Relaxed structures: Im-3m Nb(110) on P63/mmc BaAgSb(10-10)

12 cells of Nb(110) on 2 of BaAgSb(10-10), with [1-10] along [0001]; the film is strained by −1.2% and −2.0% in the plane and +2.6% along its normal. The learned potential PET-MAD placed the film on the substrate, for up to three pairs of terminations. DFT then relaxed up to 6 Å on each side of the interface, with the rest of the substrate held and the rest of the film rigid, and the same atoms of each slab alone.

The interface (Ag24Ba24Nb60Sb24), relaxed in r2SCAN+rVV10:
132
Lattice="0 9.2083 0 -9.6881 0 0 0 0 50.4" pbc="T T F"
Ag -7.264 6.901 6.969
Ag -2.42 6.901 6.969
Sb -9.686 6.899 8.032
Sb -4.842 6.899 8.032
Ba -7.265 4.609 9.52
Ba -2.421 4.609 9.52
Ba -7.262 9.203 9.518
Ba -2.418 9.203 9.518
Sb -9.685 2.301 10.771
Sb -4.841 2.301 10.771
Ag -4.843 6.907 10.833
Ag 0.001 6.907 10.833
Sb -7.266 6.906 12.233
Sb -2.422 6.906 12.233
Ag -7.261 2.301 12.254
Ag -2.417 2.301 12.254
Ba -4.844 0 13.637
Ba 0 0 13.637
Ba -4.844 4.604 13.637
Ba 0 4.604 13.637
Sb -7.266 2.302 15.036
Sb -2.422 2.302 15.036
Ag -7.266 6.906 15.036
Ag -2.422 6.906 15.036
Ag -4.844 2.302 16.434
Ag 0 2.302 16.434
Sb -4.844 6.906 16.434
Sb 0 6.906 16.434
Ba -7.266 0 17.833
Ba -2.422 0 17.833
Ba -7.266 4.604 17.833
Ba -2.422 4.604 17.833
Sb -4.844 2.302 19.231
Sb 0 2.302 19.231
Ag -4.844 6.906 19.231
Ag 0 6.906 19.231
Ag -7.266 2.302 20.629
Ag -2.422 2.302 20.629
Sb -7.266 6.906 20.629
Sb -2.422 6.906 20.629
Ba -4.844 0 22.028
Ba 0 0 22.028
Ba -4.844 4.604 22.028
Ba 0 4.604 22.028
Sb -7.266 2.302 23.426
Sb -2.422 2.302 23.426
Ag -7.266 6.906 23.426
Ag -2.422 6.906 23.426
Ag -4.844 2.302 24.824
Ag 0 2.302 24.824
Sb -4.844 6.906 24.824
Sb 0 6.906 24.824
Ba -7.266 0 26.223
Ba -2.422 0 26.223
Ba -7.266 4.604 26.223
Ba -2.422 4.604 26.223
Sb -4.832 2.276 27.618
Sb -0.012 2.276 27.618
Ag -9.646 6.937 27.616
Ag -4.886 6.937 27.617
Sb -2.422 6.947 28.889
Ag -7.266 2.287 28.956
Sb -7.266 6.926 29.045
Ag -2.422 2.228 29.079
Ba -4.798 4.554 30.366
Ba -0.045 4.554 30.365
Ba -4.814 0.013 30.532
Ba -0.03 0.014 30.532
Ag -2.422 1.918 31.801
Sb -7.265 2.66 31.756
Ag -7.266 7.314 31.808
Sb -2.42 6.466 31.87
Nb -7.266 0.91 34
Nb -8.936 3.369 34.001
Nb -5.593 3.371 34.001
Nb -2.421 3.677 33.993
Nb -7.265 5.549 34.017
Nb -4.119 5.844 34.032
Nb -0.722 5.842 34.032
Nb -2.422 8.323 34.005
Nb -4.061 1.227 34.132
Nb -0.783 1.227 34.135
Nb -8.901 7.995 34.131
Nb -5.631 7.996 34.131
Nb -8.859 1.122 36.4
Nb -5.667 1.122 36.4
Nb -2.419 1.23 36.395
Nb -7.263 3.406 36.353
Nb -4.02 3.5 36.379
Nb -0.818 3.499 36.38
Nb -8.862 5.714 36.393
Nb -5.664 5.715 36.393
Nb -2.419 5.801 36.352
Nb -7.263 7.997 36.405
Nb -4.011 8.103 36.398
Nb -0.827 8.103 36.398
Nb -7.262 1.157 38.751
Nb -4.033 1.157 38.751
Nb -0.803 1.157 38.751
Nb -8.877 3.459 38.751
Nb -5.647 3.459 38.751
Nb -2.418 3.459 38.751
Nb -7.262 5.761 38.751
Nb -4.033 5.761 38.751
Nb -0.803 5.761 38.751
Nb -8.877 8.063 38.751
Nb -5.647 8.063 38.751
Nb -2.418 8.063 38.751
Nb -8.88 1.159 41.144
Nb -5.65 1.159 41.144
Nb -2.421 1.159 41.144
Nb -7.265 3.461 41.144
Nb -4.036 3.461 41.144
Nb -0.806 3.461 41.144
Nb -8.88 5.763 41.144
Nb -5.65 5.763 41.144
Nb -2.421 5.763 41.144
Nb -7.265 8.066 41.144
Nb -4.036 8.066 41.144
Nb -0.806 8.066 41.144
Nb -7.271 1.158 43.416
Nb -4.042 1.158 43.416
Nb -0.813 1.158 43.416
Nb -8.886 3.46 43.416
Nb -5.657 3.46 43.416
Nb -2.427 3.46 43.416
Nb -7.271 5.762 43.416
Nb -4.042 5.762 43.416
Nb -0.813 5.762 43.416
Nb -8.886 8.065 43.416
Nb -5.657 8.065 43.416
Nb -2.427 8.065 43.416

The strained slab of Im-3m Nb(110) alone (Nb60), relaxed in r2SCAN+rVV10:
60
Lattice="0 9.2083 0 -9.6881 0 0 0 0 22.4" pbc="T T F"
Nb -8.875 3.461 6.549
Nb -5.646 3.461 6.549
Nb -2.416 3.46 6.549
Nb -8.876 8.066 6.549
Nb -5.646 8.066 6.549
Nb -2.416 8.064 6.549
Nb -7.261 1.159 6.551
Nb -4.031 1.159 6.551
Nb -0.801 1.159 6.551
Nb -7.261 5.763 6.551
Nb -4.031 5.763 6.551
Nb -0.802 5.763 6.551
Nb -8.868 1.159 8.83
Nb -5.639 1.159 8.83
Nb -2.409 1.158 8.83
Nb -7.254 3.46 8.829
Nb -4.024 3.46 8.829
Nb -0.795 3.46 8.829
Nb -8.868 5.762 8.829
Nb -5.639 5.762 8.829
Nb -2.409 5.762 8.829
Nb -7.254 8.065 8.828
Nb -4.024 8.065 8.829
Nb -0.795 8.065 8.828
Nb -7.246 1.158 11.199
Nb -4.017 1.158 11.199
Nb -0.787 1.158 11.199
Nb -8.861 3.46 11.199
Nb -5.632 3.46 11.199
Nb -2.402 3.46 11.199
Nb -7.246 5.762 11.199
Nb -4.017 5.762 11.199
Nb -0.787 5.762 11.199
Nb -8.861 8.064 11.199
Nb -5.632 8.064 11.199
Nb -2.402 8.064 11.199
Nb -8.864 1.16 13.592
Nb -5.635 1.16 13.592
Nb -2.405 1.16 13.592
Nb -7.249 3.462 13.592
Nb -4.02 3.462 13.592
Nb -0.791 3.462 13.592
Nb -8.864 5.764 13.592
Nb -5.635 5.764 13.592
Nb -2.405 5.764 13.592
Nb -7.249 8.066 13.592
Nb -4.02 8.066 13.592
Nb -0.791 8.066 13.592
Nb -7.256 1.159 15.864
Nb -4.026 1.159 15.864
Nb -0.797 1.159 15.864
Nb -8.87 3.461 15.864
Nb -5.641 3.461 15.864
Nb -2.412 3.461 15.864
Nb -7.256 5.763 15.864
Nb -4.026 5.763 15.864
Nb -0.797 5.763 15.864
Nb -8.87 8.065 15.864
Nb -5.641 8.065 15.864
Nb -2.412 8.065 15.864
